Relaxed structures: Fm-3m PbS(100) on P212121 BaGeO3(001)

6 cells of PbS(100) on 4 of BaGeO3(001), with [001] along [010]; the film is strained by +3.0% and −4.1% in the plane and +0.4% along its normal. The learned potential PET-MAD placed the film on the substrate, for up to three pairs of terminations. DFT then relaxed up to 6 Å on each side of the interface, with the rest of the substrate held and the rest of the film rigid, and the same atoms of each slab alone.

The interface (24 Ba, 24 Ge, 72 O, 48 Pb and 48 S atoms), relaxed in r2SCAN+rVV10:
216
Lattice="0 5.7 0 -18.3749 0 0 0 0 53.76" pbc="T T F"
O -17.296 5.239 6.6
O -12.703 5.239 6.6
O -8.109 5.239 6.6
O -3.515 5.239 6.6
Ba -15.072 1.008 7.003
Ba -10.478 1.008 7.003
Ba -5.884 1.008 7.003
Ba -1.291 1.008 7.003
O -17.3 2.298 7.531
O -12.706 2.298 7.531
O -8.113 2.298 7.531
O -3.519 2.298 7.531
Ge -17.59 3.985 7.714
Ge -12.997 3.985 7.714
Ge -8.403 3.985 7.714
Ge -3.809 3.985 7.714
O -14.794 4.011 8.053
O -10.2 4.011 8.053
O -5.606 4.011 8.053
O -1.013 4.011 8.053
O -17.093 4.425 9.415
O -12.5 4.425 9.415
O -7.906 4.425 9.415
O -3.312 4.425 9.415
Ge -15.316 4.561 9.682
Ge -10.722 4.561 9.682
Ge -6.128 4.561 9.682
Ge -1.535 4.561 9.682
O -15.021 0.567 9.767
O -10.428 0.567 9.767
O -5.834 0.567 9.767
O -1.24 0.567 9.767
Ba -17.378 1.796 10.487
Ba -12.784 1.796 10.487
Ba -8.19 1.796 10.487
Ba -3.597 1.796 10.487
O -14.97 3.496 10.987
O -10.376 3.496 10.987
O -5.782 3.496 10.987
O -1.189 3.496 10.987
O -17.205 0.644 12.861
O -12.611 0.644 12.861
O -8.018 0.644 12.861
O -3.424 0.644 12.861
Ba -14.821 4.665 13.337
Ba -10.227 4.665 13.337
Ba -5.633 4.665 13.337
Ba -1.04 4.665 13.337
O -17.179 3.449 13.992
O -12.585 3.449 13.992
O -7.992 3.449 13.992
O -3.398 3.449 13.992
Ge -16.887 1.754 14.141
Ge -12.293 1.754 14.141
Ge -7.7 1.754 14.141
Ge -3.106 1.754 14.141
O -15.103 1.648 14.458
O -10.509 1.648 14.458
O -5.915 1.648 14.458
O -1.322 1.648 14.458
O -17.4 1.202 15.783
O -12.806 1.202 15.783
O -8.212 1.202 15.783
O -3.618 1.202 15.783
Ge -14.59 1.097 16.1
Ge -9.997 1.097 16.1
Ge -5.403 1.097 16.1
Ge -0.809 1.097 16.1
O -14.882 5.101 16.249
O -10.289 5.101 16.249
O -5.695 5.101 16.249
O -1.101 5.101 16.249
Ba -17.118 3.885 16.903
Ba -12.524 3.885 16.903
Ba -7.93 3.885 16.903
Ba -3.337 3.885 16.903
O -14.908 2.206 17.38
O -10.315 2.206 17.38
O -5.721 2.206 17.38
O -1.127 2.206 17.38
O -17.319 5.05 19.237
O -12.565 5.069 19.233
O -8.089 4.996 19.309
O -3.505 4.986 19.32
Ba -5.874 0.974 19.747
Ba -15.119 1.135 19.712
Ba -10.469 1.032 19.761
Ba -1.299 1.009 19.752
O -3.53 2.183 20.446
O -17.307 2.279 20.44
O -12.794 2.316 20.414
O -8.094 2.196 20.463
Ge -17.627 3.971 20.544
Ge -12.994 4.03 20.536
Ge -8.406 3.89 20.586
Ge -3.817 3.878 20.596
O -1.024 4.051 20.84
O -14.727 4.458 20.811
O -10.185 3.951 20.885
O -5.595 3.976 20.909
O -17.043 4.635 22.113
O -7.895 4.407 22.243
O -12.48 4.56 22.172
O -3.289 4.335 22.265
Ge -15.305 4.296 22.522
Ge -10.705 4.483 22.538
Ge -6.11 4.548 22.545
Ge -1.494 4.489 22.539
O -5.815 0.541 22.582
O -1.311 0.5 22.635
O -10.315 0.457 22.66
O -15.068 2.642 22.858
Ba -12.773 1.522 23.188
Ba -17.374 1.493 23.295
Ba -8.168 1.774 23.303
Ba -3.595 1.757 23.295
O -14.955 5.602 23.595
O -10.55 3.249 23.717
O -1.004 3.317 23.683
O -5.799 3.377 23.775
Pb -15.01 0.064 26.083
S -12.139 0.303 26.227
S -6.122 0.485 26.212
S -15.396 3.062 26.238
Pb -11.643 3.276 26.167
Pb -5.86 3.379 26.231
S -18.329 0.367 26.312
Pb -18.368 3.303 26.286
S -8.913 3.176 26.443
S -3.008 3.161 26.385
Pb -8.938 0.271 26.494
Pb -2.733 0.258 26.459
Pb -15.168 3.141 29.023
S -2.866 0.326 29.145
S -11.998 3.197 29.098
S -15.127 0.299 29.202
Pb -12.209 0.348 29.176
S -8.986 0.325 29.185
Pb -18.075 0.351 29.225
Pb -5.951 0.409 29.166
S -18.233 3.203 29.18
Pb -9.01 3.174 29.304
S -5.936 3.243 29.308
Pb -2.944 3.178 29.263
S -18.212 0.347 32.233
Pb -15.15 0.347 32.233
S -12.087 0.347 32.233
Pb -9.025 0.347 32.233
S -5.962 0.347 32.233
Pb -2.9 0.347 32.233
Pb -18.212 3.197 32.233
S -15.15 3.197 32.233
Pb -12.087 3.197 32.233
S -9.025 3.197 32.233
Pb -5.962 3.197 32.233
S -2.9 3.197 32.233
Pb -18.212 0.347 35.217
S -15.15 0.347 35.217
Pb -12.087 0.347 35.217
S -9.025 0.347 35.217
Pb -5.962 0.347 35.217
S -2.9 0.347 35.217
S -18.212 3.197 35.217
Pb -15.15 3.197 35.217
S -12.087 3.197 35.217
Pb -9.025 3.197 35.217
S -5.962 3.197 35.217
Pb -2.9 3.197 35.217
S -18.212 0.347 38.201
Pb -15.15 0.347 38.201
S -12.087 0.347 38.201
Pb -9.025 0.347 38.201
S -5.962 0.347 38.201
Pb -2.9 0.347 38.201
Pb -18.212 3.197 38.201
S -15.15 3.197 38.201
Pb -12.087 3.197 38.201
S -9.025 3.197 38.201
Pb -5.962 3.197 38.201
S -2.9 3.197 38.201
Pb -18.212 0.347 41.185
S -15.15 0.347 41.185
Pb -12.087 0.347 41.185
S -9.025 0.347 41.185
Pb -5.962 0.347 41.185
S -2.9 0.347 41.185
S -18.212 3.197 41.185
Pb -15.15 3.197 41.185
S -12.087 3.197 41.185
Pb -9.025 3.197 41.185
S -5.962 3.197 41.185
Pb -2.9 3.197 41.185
S -18.211 0.345 44.344
Pb -15.144 0.346 44.291
S -12.086 0.345 44.344
Pb -9.019 0.346 44.291
S -5.961 0.345 44.344
Pb -2.894 0.346 44.291
Pb -18.206 3.196 44.291
S -15.148 3.195 44.344
Pb -12.081 3.196 44.291
S -9.023 3.195 44.344
Pb -5.956 3.196 44.291
S -2.898 3.195 44.344
Pb -18.239 0.342 47.13
S -15.131 0.345 47.068
Pb -12.114 0.342 47.13
S -9.006 0.345 47.068
Pb -5.989 0.342 47.13
S -2.881 0.345 47.068
S -18.193 3.196 47.068
Pb -15.176 3.192 47.13
S -12.069 3.196 47.068
Pb -9.051 3.192 47.13
S -5.944 3.196 47.068
Pb -2.926 3.192 47.13

The strained slab of Fm-3m PbS(100) alone (48 Pb and 48 S atoms), relaxed in r2SCAN+rVV10:
96
Lattice="0 5.7 0 -18.3749 0 0 0 0 34.56" pbc="T T F"
S -18.067 0.358 6.931
Pb -15.265 0.352 6.862
S -11.941 0.365 6.928
Pb -9.14 0.359 6.858
S -5.819 0.359 6.93
Pb -3.012 0.353 6.858
Pb -18.326 3.204 6.858
S -15.006 3.206 6.927
Pb -12.202 3.212 6.856
S -8.88 3.213 6.931
Pb -6.075 3.205 6.858
S -2.756 3.207 6.927
Pb -18.187 0.361 9.712
S -15.111 0.364 9.656
Pb -12.064 0.364 9.714
S -8.985 0.361 9.654
Pb -5.938 0.361 9.715
S -2.862 0.359 9.655
S -18.173 3.211 9.655
Pb -15.125 3.215 9.714
S -12.048 3.213 9.655
Pb -9.001 3.213 9.716
S -5.927 3.21 9.654
Pb -2.876 3.209 9.714
S -18.201 0.362 12.808
Pb -15.139 0.362 12.808
S -12.077 0.362 12.808
Pb -9.014 0.362 12.808
S -5.952 0.362 12.808
Pb -2.889 0.362 12.808
Pb -18.201 3.212 12.808
S -15.139 3.212 12.808
Pb -12.077 3.212 12.808
S -9.014 3.212 12.808
Pb -5.952 3.212 12.808
S -2.889 3.212 12.808
Pb -18.201 0.362 15.792
S -15.139 0.362 15.792
Pb -12.077 0.362 15.792
S -9.014 0.362 15.792
Pb -5.952 0.362 15.792
S -2.889 0.362 15.792
S -18.201 3.212 15.792
Pb -15.139 3.212 15.792
S -12.077 3.212 15.792
Pb -9.014 3.212 15.792
S -5.952 3.212 15.792
Pb -2.889 3.212 15.792
S -18.201 0.362 18.776
Pb -15.139 0.362 18.776
S -12.077 0.362 18.776
Pb -9.014 0.362 18.776
S -5.952 0.362 18.776
Pb -2.889 0.362 18.776
Pb -18.201 3.212 18.776
S -15.139 3.212 18.776
Pb -12.077 3.212 18.776
S -9.014 3.212 18.776
Pb -5.952 3.212 18.776
S -2.889 3.212 18.776
Pb -18.201 0.362 21.76
S -15.139 0.362 21.76
Pb -12.077 0.362 21.76
S -9.014 0.362 21.76
Pb -5.952 0.362 21.76
S -2.889 0.362 21.76
S -18.201 3.212 21.76
Pb -15.139 3.212 21.76
S -12.077 3.212 21.76
Pb -9.014 3.212 21.76
S -5.952 3.212 21.76
Pb -2.889 3.212 21.76
S -18.2 0.36 24.919
Pb -15.133 0.361 24.865
S -12.075 0.36 24.919
Pb -9.008 0.361 24.865
S -5.95 0.36 24.919
Pb -2.883 0.361 24.865
Pb -18.195 3.211 24.865
S -15.137 3.21 24.919
Pb -12.07 3.211 24.865
S -9.012 3.21 24.919
Pb -5.945 3.211 24.865
S -2.888 3.21 24.919
S -15.12 0.361 27.642
S -8.995 0.361 27.642
S -2.87 0.361 27.642
S -18.183 3.211 27.642
S -12.058 3.211 27.642
S -5.933 3.211 27.642
Pb -18.228 0.357 27.704
Pb -12.103 0.357 27.704
Pb -5.978 0.357 27.704
Pb -15.165 3.207 27.704
Pb -9.04 3.207 27.704
Pb -2.916 3.207 27.704
